Relaxed structures: amorphous Hf63Nb25Ta12 oxide

A learned potential made each cell by melting and quenching, and DFT then relaxed it at 0 K.

A cell of the glass, with its volume free (Hf20Nb8O70Ta4), relaxed in r2SCAN+rVV10:
102
Lattice="10.7956 0 0 0 10.7956 0 0 0 10.7956" pbc="T T T"
Hf 8.716 4.449 0.27
O 7.63 8 0.726
O 9.041 0.45 0.761
Hf 0.062 1.183 0.812
Hf 5.749 7.185 0.836
Hf 0.487 7.339 0.84
Hf 3.125 9.385 0.933
O 10.411 3.515 1.024
O 9.518 6.111 1.239
O 4.894 5.388 1.318
O 1.326 5.54 1.434
O 4.25 0.198 1.465
O 1.447 10.526 1.489
Nb 5.988 10.393 1.805
O 7.482 4.471 1.878
O 4.857 8.662 1.93
O 6.531 1.357 2.061
O 2.097 7.971 2.14
O 10.334 8.489 2.295
O 6.615 6.787 2.614
Hf 8.588 7.465 2.66
O 10.567 1.023 2.839
O 7.528 9.408 2.79
Hf 0.133 4.58 2.9
O 1.652 3.294 3.021
O 4.724 3.488 2.966
Ta 6.075 4.933 3.03
Hf 0.755 9.971 3.369
O 9.331 5.75 3.756
Hf 5.71 1.91 3.929
O 4.203 5.93 3.928
Hf 2.355 7.347 4.047
O 2.748 9.61 3.984
O 5.54 10.606 4.039
O 9.725 3.275 4.116
O 1.488 5.566 4.131
O 6.966 3.458 4.157
Hf 3.042 4.038 4.182
O 7.828 0.888 4.429
Nb 9.654 1.362 4.597
O 8.531 7.984 4.647
O 9.819 10.169 4.566
O 3.672 2.066 4.677
Ta 7.391 9.64 4.75
O 6.675 5.708 4.766
O 0.707 8.25 4.789
O 1 0.88 5.004
O 5.909 8.404 5.1
Hf 8.445 4.587 5.15
Hf 4.216 9.678 5.343
O 3.585 7.723 5.607
Nb 5.156 6.512 5.766
O 5.9 1.704 5.944
O 2.15 3.601 6.04
Ta 2.316 1.637 6.077
O 4.491 4.666 6.105
Hf 9.93 8.68 6.057
O 9.642 1.871 6.425
O 3.413 0.204 6.549
O 9.751 5.228 6.532
O 8.129 9.639 6.452
O 6.681 6.608 6.936
O 7.362 4.035 7.031
O 1.725 6.033 7.12
O 10.693 10.135 7.29
Nb 5.903 2.735 7.414
O 5.025 9.235 7.424
Hf 3.121 4.669 7.698
O 3.831 2.559 7.83
O 4.227 6.556 7.789
O 10.415 7.607 7.769
O 2.25 8.72 7.8
O 1.495 1.552 7.899
Nb 0.106 5.671 7.929
Hf 10.216 1.125 8.22
Nb 7.171 5.645 8.432
Nb 3.906 8.333 8.469
O 6.565 1.567 8.583
O 1.066 4.061 8.559
O 5.504 4.426 8.594
O 7.599 7.692 8.872
Hf 0.628 9.105 8.916
O 8.611 10.665 8.988
O 8.89 5.157 9.091
Nb 2.979 1.477 9.419
O 9.441 2.321 9.705
O 3.282 10.495 9.734
O 0.435 0.141 9.791
O 3.264 4.673 9.867
O 0.447 6.055 9.906
Ta 8.183 9.01 9.975
Hf 7.727 1.299 10.323
O 6.596 5.773 10.293
O 4.443 8.116 10.324
O 9.968 8.491 10.304
O 4.403 2.232 10.367
O 1.799 8.366 10.434
O 7.091 3.213 10.606
Hf 5.191 4.076 10.589
Hf 1.405 4.355 10.589
O 1.728 2.282 10.653
O 6.67 10.265 10.752

A cell of the glass, with its volume free (Hf20Nb8O70Ta4), relaxed in r2SCAN+rVV10:
102
Lattice="10.8576 0 0 0 10.8576 0 0 0 10.8576" pbc="T T T"
O 4.762 8.122 0.14
Hf 7.927 0.735 0.245
O 2.803 9.79 0.161
O 0.703 2.826 0.284
O 2.682 6.527 0.552
O 8.458 4.456 0.729
Ta 8.133 6.23 0.714
O 7.869 8.335 0.745
O 6.387 10.455 0.844
O 6.283 6.277 0.898
O 10.842 7.756 0.87
O 9.571 10.529 0.932
O 5.504 3.492 1.059
Hf 4.406 5.26 1.099
O 3.008 3.833 1.334
Ta 6.063 8.668 1.312
Hf 9.762 3.128 1.446
Nb 1.033 6.4 1.513
O 8.308 1.68 1.98
Nb 1.833 2.684 2.129
Ta 2.964 9.942 2.088
O 2.67 0.912 2.18
O 0.461 4.517 2.165
O 1.864 8.405 2.322
O 0.073 1.67 2.447
O 8.714 6.571 2.551
O 4.775 9.722 2.635
O 4.185 6.069 2.9
O 9.917 8.926 2.88
Hf 9.579 0.238 2.988
O 6.407 7.818 3.107
O 9.387 3.717 3.353
O 7.779 9.96 3.396
O 0.699 6.528 3.525
Nb 8.41 8.053 3.718
O 1.885 3.354 3.791
O 6.568 4.444 3.84
Hf 0.724 8.575 4.068
Hf 5.652 6.078 4.189
O 2.413 9.817 4.213
Hf 6.035 10.669 4.219
Hf 0.208 4.607 4.297
O 10.826 10.529 4.506
O 9.026 1.491 4.714
Hf 7.933 3.304 4.703
O 6.345 1.695 4.763
O 4.29 0.181 5.142
O 9.708 7.952 5.144
O 7.237 7.024 5.292
O 9.32 4.907 5.408
O 0.487 2.934 5.787
O 1.559 5.276 5.849
O 6.546 9.667 5.832
O 3.472 2.743 5.89
Hf 10.49 1.081 6.021
O 4.769 6.016 6.02
O 1.407 8.2 6.047
O 3.963 8.364 6.118
Nb 2.919 9.996 6.139
Hf 5.105 1.691 6.501
O 7.323 3.783 6.636
O 1.214 10.692 6.729
Nb 2.085 3.482 6.827
Hf 8.505 6.073 6.816
Hf 2.736 6.659 6.815
Hf 5.863 7.902 6.906
O 9.347 10.467 6.85
Hf 10.455 8.776 7.084
O 7.018 1.121 7.406
O 10.334 6.734 7.392
O 8.315 8.299 7.399
O 3.884 0.369 7.462
O 3.189 4.807 7.618
O 9.809 2.022 7.842
O 6.739 6.318 7.803
Nb 7.585 10.166 7.762
O 5.015 2.945 8.048
Hf 5.221 5.024 8.124
O 1.928 2.039 8.178
O 6.029 9.286 8.341
Hf 7.933 2.955 8.417
O 9.124 4.745 8.39
O 4.311 7.04 8.353
O 2.764 9.264 8.39
O 0.734 4.073 8.545
O 1.694 6.71 8.689
Ta 10.759 5.716 9.006
O 10.803 8.883 8.991
Hf 2.704 0.29 9.195
Nb 0.214 2.243 9.382
O 6.689 4.221 9.369
O 8.371 10.292 9.507
O 0.765 0.517 9.73
Hf 3.108 7.874 9.766
O 6.747 1.782 9.853
O 4.343 4.722 9.953
O 9.109 6.851 9.99
O 3.904 1.503 10.243
Nb 5.202 2.881 10.21
O 9.232 2.293 10.28
Hf 9.653 8.902 10.559
O 0.27 5.47 10.829

A cell of the glass, with its volume free (Hf20Nb8O70Ta4), relaxed in r2SCAN+rVV10:
102
Lattice="10.9787 0 0 0 10.9787 0 0 0 10.9787" pbc="T T T"
Nb 0.903 1.863 0.345
O 3.281 4.293 0.255
O 9.201 9.967 0.288
O 4.296 0.059 0.374
O 0.772 3.922 0.454
O 6.228 4.432 0.549
O 6.407 8.094 0.649
O 8.59 5.895 0.664
Nb 8.727 0.835 0.943
O 6.966 0.484 1.046
Hf 8.493 7.97 1.243
O 2.351 1.716 1.423
O 0.756 8.978 1.473
O 10.529 1.678 1.648
O 8.385 3.031 1.637
O 3.675 8.718 1.727
Nb 7.494 4.688 1.861
Ta 1.885 4.543 2.035
Hf 3.604 0.198 2.218
O 1.745 6.379 2.213
O 5.186 1.541 2.43
Hf 5.61 8.222 2.585
Nb 2.047 8.258 2.555
O 7.389 9.326 2.578
O 7.336 6.625 2.675
O 9.696 7.576 2.851
O 8.611 0.906 3.017
O 0.436 3.939 2.984
O 4.669 6.506 3.031
Hf 6.712 0.241 3.121
O 1.95 10.314 3.141
O 3.208 3.991 3.196
Hf 9.732 2.748 3.336
O 6.095 4.273 3.254
O 8.871 4.657 3.479
O 4.933 10.084 3.491
Hf 4.681 2.851 3.873
O 3.359 1.161 4.217
Nb 8.944 6.515 4.163
O 2.125 8.001 4.391
O 0.254 1.898 4.621
Nb 5.434 5.834 4.625
O 6.151 7.822 4.594
O 6.041 1.573 4.832
Hf 1.359 0.199 4.855
O 10.466 6.05 5.085
O 8.855 2.233 5.175
O 6.829 10.407 5.205
O 7.286 5.75 5.491
O 8.617 8.032 5.484
O 10.868 9.991 5.472
Hf 4.609 0.084 5.647
O 4.968 4.089 5.551
O 4.094 6.57 5.65
O 2.748 10.199 6.004
Hf 2.902 8.117 6.199
Nb 6.803 8.671 6.174
Hf 7.591 1.093 6.294
O 4.89 9.139 6.414
O 3.638 1.961 6.516
Hf 10.446 2.421 6.485
Hf 10.127 8.718 6.731
O 0.845 7.573 6.797
O 9.538 4.216 6.876
O 0.998 1.073 6.956
O 7.161 3.008 7.014
O 1.065 3.776 7.009
Hf 0.087 5.578 6.966
O 8.182 9.928 7.163
O 5.74 0.809 7.35
Hf 5.193 3.022 7.368
Hf 7.681 4.953 7.366
O 9.22 1.2 7.59
O 9.37 6.712 7.738
O 6.631 7.639 7.791
Nb 2.303 2.003 7.91
O 3.055 7.054 7.946
O 5.78 4.804 8.189
O 3.338 3.782 8.554
O 10.294 9.438 8.661
O 3.235 0.742 8.844
Hf 8.776 10.705 9.02
O 0.123 5.483 9.084
O 8.23 4.876 9.312
O 1.172 2.57 9.448
O 4.63 9.176 9.395
O 5.388 2.437 9.493
O 6.866 10.171 9.52
Ta 3.233 7.69 9.623
Hf 5.085 0.386 9.651
Ta 9.393 6.27 9.733
Ta 6.269 8.171 9.682
O 1.999 9.092 9.67
Hf 1.812 4.553 9.781
O 8.176 7.831 9.876
O 4.994 6.661 9.963
Hf 4.975 4.397 10.072
O 8.817 1.43 10.175
O 0.456 0.28 10.518
O 2.185 6.442 10.492
Hf 0.269 9.243 10.555
O 10.33 7.476 10.965

A cell of the glass, with its volume free (Hf20Nb8O70Ta4), relaxed in r2SCAN+rVV10:
102
Lattice="10.9261 0 0 0 10.9261 0 0 0 10.9261" pbc="T T T"
O 8.074 6.549 0.03
O 7.929 9.061 0.011
O 4.177 2.894 0.315
O 5.193 6.406 0.411
O 10.68 6.32 0.477
Ta 6.575 7.712 0.511
Nb 5.998 3.671 0.675
O 5.054 8.91 0.777
Hf 9.112 5.048 0.92
O 2.28 5.944 0.933
O 0.558 9.645 1.025
Ta 9.395 10.016 0.964
O 10.513 0.84 1.276
Hf 2.69 3.978 1.41
O 3.842 0.343 1.478
O 6.414 2.057 1.536
O 9.808 3.187 1.515
O 2.752 8.326 1.54
Nb 1.789 0.265 1.61
Hf 0.796 7.644 1.62
O 1.753 2.127 1.881
O 7.126 4.779 1.938
O 9.632 8.375 2.047
O 4.719 4.272 2.247
O 8.109 10.582 2.222
O 6.882 7.751 2.382
Hf 4.121 9.453 2.556
O 1.072 4.189 2.749
O 9.618 5.833 2.879
O 2.301 10.264 3.091
Hf 7.053 0.973 3.202
Nb 10.77 2.486 3.168
Nb 8.387 7.293 3.413
O 0.913 7.249 3.493
O 8.96 1.791 3.632
O 5.428 10.654 3.596
Nb 6.124 4.616 3.72
O 0.648 1.085 4.063
Hf 0.468 5.46 4.189
O 4.054 8.169 4.164
O 7.408 5.915 4.308
O 6.808 2.972 4.357
O 10.396 3.574 4.692
O 4.834 5.387 4.713
O 8.344 8.562 4.688
O 2.31 5.459 4.956
O 7.368 0.387 5.203
Nb 3.512 6.827 5.385
O 10.654 9.489 5.497
O 4.607 1.735 5.579
Hf 4.751 10.664 5.569
Hf 8.492 2.237 5.659
O 2.836 10.488 5.72
Hf 0.989 0.218 5.906
O 10.509 6.285 5.896
Hf 8.678 9.968 6.125
O 9.701 0.802 6.336
O 2.169 7.65 6.408
O 5.569 8.952 6.504
Hf 0.273 8.085 6.798
O 8.754 3.837 6.863
O 1.264 1.838 6.955
O 4.561 6.574 7.016
O 5.883 4.13 7.272
O 7.095 1.945 7.354
Hf 4.923 2.243 7.39
O 9.147 8.377 7.362
Hf 10.061 5.185 7.485
O 5.136 0.179 7.587
O 3.432 3.778 7.742
O 0.94 9.813 7.769
O 7.641 10.244 7.988
O 0.884 4.509 8.145
Ta 4.505 5.208 8.283
Nb 5.53 9.283 8.326
O 8.373 5.762 8.491
Hf 1.761 2.7 8.606
Hf 7.44 3.912 8.598
O 10.735 6.862 8.599
O 3.449 1.587 8.852
O 8.774 2.298 9.001
Ta 7.383 0.842 9.072
O 6.617 7.917 9.205
O 3.95 8.771 9.17
Hf 8.761 7.774 9.251
O 3.135 5.986 9.382
O 6.016 2.213 9.559
O 0.376 1.602 9.72
O 5.758 4.749 9.678
Hf 1.081 9.662 9.714
O 5.914 10.687 9.931
Hf 1.071 5.633 9.98
O 10.057 9.317 9.965
O 10.176 4.214 10.154
O 1.563 7.826 10.23
Hf 4.348 0.975 10.529
O 1.866 3.787 10.509
O 2.357 0.022 10.604
O 8.574 0.647 10.65
Nb 9.869 2.248 10.667
O 7.795 3.752 10.752
Hf 3.567 7.5 10.835

A cell of the glass, with its volume free (Hf20Nb8O70Ta4), relaxed in r2SCAN+rVV10:
102
Lattice="10.9944 0 0 0 10.9944 0 0 0 10.9944" pbc="T T T"
Hf 5.15 4.702 0.137
O 10.472 5.541 0.185
O 3.232 4.401 0.294
Hf 7.854 2.812 0.428
Hf 6.788 8.227 0.362
Hf 1.423 5.445 0.629
O 2.957 9.275 0.696
O 5.531 6.572 0.812
Ta 3.274 0.207 0.873
O 5.076 0.543 0.911
Hf 0.573 2.127 0.955
O 8.089 9.717 1.008
Nb 9.104 6.085 1.509
O 10.277 0.701 1.555
O 2.472 6.807 1.592
O 8.476 4.421 1.733
O 2.56 1.778 1.913
O 1.145 3.939 2.035
O 5.792 4.359 2.079
O 7.184 2.086 2.202
O 7.596 7.092 2.187
Ta 3.075 8.424 2.403
Nb 9.127 10.414 2.362
O 4.98 8.272 2.671
O 10.456 6.278 2.847
O 3.29 10.409 2.797
Hf 5.791 6.319 2.914
O 9.913 8.872 2.86
Hf 2.778 3.552 3.186
O 1.383 8.399 3.346
O 7.478 10.226 3.521
O 4.567 2.465 3.555
Nb 6.487 3.178 3.581
O 3.913 5.373 3.552
O 10.193 0.319 4.032
O 6.969 5.049 4.121
Nb 10.924 7.593 4.194
Hf 3.487 0.771 4.284
O 1.887 1.974 4.399
O 8.144 2.608 4.435
O 6.502 7.487 4.594
O 3.359 7.708 4.723
Nb 6.396 9.382 4.699
O 2.153 4.361 4.937
O 5.217 10.906 5.009
O 9.158 7.543 5.284
O 2.257 10.374 5.263
Nb 0.334 0.163 5.413
Nb 3.315 5.921 5.439
O 10.968 9.192 5.462
O 0.703 6.522 5.556
O 10.797 2.36 5.674
O 5.989 3.136 5.671
Hf 7.648 6.146 5.761
O 9.102 4.75 5.872
O 5.077 5.807 5.971
Ta 9.075 2.895 6.057
O 7.458 9.666 6.139
O 3.74 1.7 6.16
Hf 1.943 2.818 6.426
Hf 3.104 8.905 6.503
Hf 5.774 1.288 6.589
O 9.896 10.864 6.746
O 5.027 8.787 6.769
Nb 9.419 8.922 6.82
O 7.848 1.498 6.859
O 1.243 0.983 7.015
O 3.299 4.374 7.091
O 2.629 7.036 7.109
Hf 5.359 4.209 7.356
O 7.928 7.543 7.399
O 7.104 5.159 7.516
Hf 0.719 6.368 7.688
O 0.884 4.274 7.788
O 10.713 8.135 7.846
O 9.539 2.777 8.09
O 2.339 9.851 8.11
O 5.856 10.963 8.065
O 5.458 2.407 8.248
Hf 6.493 9.05 8.218
Hf 9.039 0.75 8.536
O 2.502 2.318 8.535
O 9.897 5.797 8.515
O 8.457 9.762 8.459
Ta 1.804 0.506 8.869
Hf 2.671 4.234 9.135
Hf 8 6.195 9.074
O 10.896 0.476 9.157
O 4.67 4.894 9.176
Hf 10.284 4.023 9.458
O 6.397 7.402 9.455
O 1.677 5.996 9.562
O 3.642 0.43 9.868
Hf 5.67 0.882 9.925
O 7.76 1.207 10.066
O 8.079 4.437 10.061
O 6.105 9.751 10.172
O 1.082 3.548 10.401
O 5.898 2.867 10.8
O 1.55 0.722 10.908
O 8.478 7.156 10.864
O 9.843 2.711 10.99

A cell of the glass, with its volume free (Hf20Nb8O70Ta4), relaxed in r2SCAN+rVV10:
102
Lattice="10.7133 0 0 0 10.7133 0 0 0 10.7133" pbc="T T T"
Hf 7.299 5.589 0.018
O 5.172 10.233 0.019
O 2.584 5.419 0.078
O 1.745 9.184 0.199
O 3.823 7.739 0.348
Nb 7.999 2.539 0.362
Ta 1.914 7.257 0.379
O 4.442 3.274 0.529
O 5.375 5.854 0.457
Hf 0.001 4.595 0.608
O 6.37 1.563 0.933
O 0.272 6.475 0.947
O 0.162 0.157 1.025
O 6.178 8.318 1.092
O 9.508 2.156 1.291
O 6.973 3.929 1.56
O 8.155 6.388 1.638
Nb 2.205 10.654 1.649
Nb 5.908 10.406 1.795
O 4.171 1.021 1.872
O 1.169 3.611 1.91
O 7.898 10.143 1.907
Hf 4.614 6.837 2.093
O 3.462 9.407 2.337
O 9.605 4.387 2.441
O 2.528 6.764 2.39
Hf 5.179 2.893 2.456
O 4.379 4.846 2.635
Hf 7.631 8.122 2.595
O 1.119 9.304 2.689
Hf 9.969 10.292 2.782
O 9.532 8.342 3.004
O 1.091 1.133 3.148
Ta 10.396 2.802 3.208
Hf 7.767 4.996 3.215
Hf 2.509 4.548 3.307
O 5.892 9.309 3.345
O 6.384 6.586 3.356
O 6.363 1.197 3.475
O 9.124 1.318 3.674
O 3.506 2.742 3.769
Ta 2.359 8.441 3.94
O 6.486 3.607 4.091
O 4.169 7.638 4.078
O 0.992 3.392 4.413
O 8.966 5.985 4.543
O 0.919 7.458 4.491
O 8.943 3.48 4.655
Nb 7.441 1.983 4.785
O 7.687 8.376 4.814
O 10.246 9.909 4.83
O 2.409 10.106 4.93
Hf 2.233 1.577 4.973
O 2.756 5.409 4.998
Hf 9.774 7.842 5.116
Nb 5.793 8.216 5.066
O 8.46 0.916 6.242
Nb 9.15 4.9 6.201
O 5.543 6.653 6.171
O 5.157 9.468 6.171
O 0.718 1.579 6.333
O 6.207 1.716 6.261
O 2.845 7.906 6.329
O 2.688 3.01 6.454
O 10.671 6.308 6.546
O 3.507 0.775 6.556
Hf 3.557 5.998 6.633
Hf 10.262 10.684 6.67
O 7.635 4.045 6.849
O 8.189 6.472 6.967
O 9.706 8.664 6.958
O 4.86 4.393 7.127
Nb 3.082 9.646 7.068
Hf 4.533 2.416 7.223
O 10.522 3.941 7.17
Hf 6.494 5.59 7.684
O 1.325 9.96 7.799
Ta 1.334 2.94 7.92
Hf 7.306 0.63 7.982
O 2.351 5.054 7.968
Nb 0.507 5.913 8.325
O 9.282 10.565 8.461
O 4.633 6.508 8.638
O 3.976 9.287 8.602
O 6.909 9.452 8.615
O 5.471 1.352 8.705
Hf 8.702 8.315 8.66
O 0.648 1.563 8.925
O 3.313 2.804 8.957
O 9.621 6.323 9.152
O 1.475 7.278 9.171
O 7.07 7.045 9.314
O 8.032 1.833 9.392
O 0.628 4.179 9.443
O 6.304 4.386 9.353
Hf 4.125 4.748 9.761
Hf 5.326 8.278 9.786
Hf 0.391 10.358 9.813
O 9.837 8.825 10.132
Hf 4.318 1.45 10.405
O 8.816 4.226 10.536
O 2.458 0.743 10.632
